Relaxed structures: I4/mmm Sr2TiO4(001) on Pnma Sb2Se3(100)

3 cells of Sr2TiO4(001) on 1 of Sb2Se3(100), with [010] along [010]; the film is strained by +2.8% and −0.1% in the plane and −0.7% along its normal. The learned potential PET-MAD placed the film on the substrate, for up to three pairs of terminations. DFT then relaxed up to 6 Å on each side of the interface, with the rest of the substrate held and the rest of the film rigid, and the same atoms of each slab alone.

The interface (36 O, 16 Sb, 24 Se, 18 Sr and 9 Ti atoms), relaxed in r2SCAN+rVV10:
103
Lattice="3.9915 0 0 0 11.6356 0 0 0 56" pbc="T T F"
Se 0.994 2.22 7.043
Sb 2.986 0.526 7.915
Se 2.988 5.281 7.86
Se 0.998 10.084 9.039
Sb 0.992 4.043 9.105
Sb 2.988 7.879 10.021
Se 2.992 1.492 10.293
Se 0.994 6.416 11.124
Sb 0.993 11.212 11.367
Se 2.994 9.385 12.192
Se 0.998 3.567 13.147
Sb 2.994 5.378 13.926
Se 2.994 0.633 14.138
Se 0.998 7.304 15.028
Sb 0.998 1.996 15.308
Sb 2.994 9.64 16.028
Se 2.994 4.331 16.308
Se 0.998 11.002 17.198
Sb 0.998 6.258 17.41
Se 2.994 8.068 18.189
Se 0.998 2.251 19.143
Sb 2.994 0.44 19.923
Se 2.994 5.184 20.135
Se 0.998 10.149 21.024
Sb 0.998 3.822 21.305
Sb 2.994 7.814 22.024
Se 2.994 1.487 22.305
Se 0.998 6.451 23.194
Sb 0.998 11.196 23.406
Se 2.994 9.385 24.185
Se 1.021 3.596 25.132
Sb 3.018 5.422 25.929
Se 3.016 0.658 26.113
Se 1.017 7.294 27.057
Sb 1.016 2.016 27.265
Sb 3.023 9.76 28.129
Se 3.016 4.327 28.297
Se 1.03 11.073 29.337
Sb 0.967 6.233 29.417
Se 3.013 8.036 30.156
O 3.151 6.171 32.517
O 3.132 2.371 32.577
O 3.13 10.22 32.613
Sr 1.057 0.435 32.712
Sr 1.068 4.306 32.743
Sr 1.05 8.264 32.774
O 1.119 2.386 34.505
Ti 3.061 2.382 34.493
O 3.107 4.325 34.517
O 1.125 6.267 34.476
Ti 3.059 6.26 34.495
O 3.102 8.197 34.458
O 1.116 10.149 34.527
Ti 3.054 10.164 34.515
O 3.106 0.454 34.564
Sr 1.079 0.463 36.334
Sr 1.081 4.309 36.326
Sr 1.079 8.213 36.329
O 3.12 2.407 36.5
O 3.125 6.277 36.462
O 3.121 10.104 36.501
O 1.099 0.448 38.773
O 1.099 4.326 38.773
O 1.099 8.205 38.773
Sr 3.095 2.387 38.941
Sr 3.095 6.265 38.941
Sr 3.095 10.144 38.941
Ti 1.099 0.448 40.75
O 3.095 0.448 40.75
O 1.099 2.387 40.749
Ti 1.099 4.326 40.75
O 3.095 4.326 40.75
O 1.099 6.265 40.749
Ti 1.099 8.205 40.75
O 3.095 8.205 40.75
O 1.099 10.144 40.749
Sr 3.095 2.387 42.559
Sr 3.095 6.265 42.559
Sr 3.095 10.144 42.559
O 1.099 0.448 42.726
O 1.099 4.326 42.726
O 1.099 8.205 42.726
O 3.084 2.389 45.017
O 3.084 6.267 45.017
O 3.084 10.146 45.017
Sr 1.102 0.45 45.181
Sr 1.102 4.329 45.181
Sr 1.102 8.207 45.181
O 3.091 0.451 46.999
O 1.091 2.39 47.007
Ti 3.106 2.394 47.016
O 3.091 4.329 46.999
O 1.091 6.268 47.007
Ti 3.106 6.273 47.016
O 3.091 8.207 46.999
O 1.091 10.147 47.007
Ti 3.106 10.151 47.016
Sr 1.109 0.453 48.757
Sr 1.109 4.332 48.757
Sr 1.109 8.211 48.757
O 3.08 2.386 48.937
O 3.08 6.265 48.937
O 3.08 10.143 48.937

The strained slab of I4/mmm Sr2TiO4(001) alone (36 O, 18 Sr and 9 Ti atoms), relaxed in r2SCAN+rVV10:
63
Lattice="3.9915 0 0 0 11.6356 0 0 0 30.24" pbc="T T F"
O 3.145 2.377 6.937
O 3.146 6.256 6.937
O 3.145 10.134 6.938
Sr 1.051 0.437 7.12
Sr 1.05 4.315 7.119
Sr 1.05 8.194 7.119
O 3.108 0.437 8.876
O 1.123 2.377 8.869
Ti 3.056 2.376 8.862
O 3.109 4.316 8.876
O 1.124 6.255 8.869
Ti 3.054 6.255 8.863
O 3.108 8.194 8.877
O 1.124 10.134 8.869
Ti 3.055 10.133 8.862
Sr 1.08 0.437 10.7
Sr 1.079 4.316 10.7
Sr 1.079 8.195 10.7
O 3.128 2.377 10.856
O 3.129 6.255 10.856
O 3.128 10.134 10.856
O 1.103 0.436 13.143
O 1.103 4.315 13.143
O 1.103 8.194 13.143
Sr 3.098 2.375 13.311
Sr 3.098 6.254 13.311
Sr 3.098 10.132 13.311
Ti 1.103 0.436 15.12
O 3.098 0.436 15.12
O 1.103 2.376 15.12
Ti 1.103 4.315 15.12
O 3.098 4.315 15.12
O 1.103 6.254 15.12
Ti 1.103 8.193 15.12
O 3.098 8.193 15.12
O 1.103 10.133 15.12
Sr 3.098 2.376 16.929
Sr 3.098 6.254 16.929
Sr 3.098 10.133 16.929
O 1.103 0.436 17.097
O 1.103 4.315 17.097
O 1.103 8.194 17.097
O 3.088 2.378 19.387
O 3.088 6.256 19.387
O 3.088 10.135 19.387
Sr 1.105 0.439 19.551
Sr 1.105 4.318 19.551
Sr 1.105 8.196 19.551
O 3.094 0.439 21.37
O 1.094 2.378 21.377
Ti 3.11 2.383 21.387
O 3.094 4.318 21.37
O 1.094 6.257 21.377
Ti 3.11 6.261 21.387
O 3.094 8.196 21.37
O 1.094 10.136 21.377
Ti 3.11 10.14 21.387
Sr 1.112 0.442 23.128
Sr 1.112 4.321 23.128
Sr 1.112 8.199 23.128
O 3.083 2.375 23.308
O 3.083 6.253 23.308
O 3.083 10.132 23.308
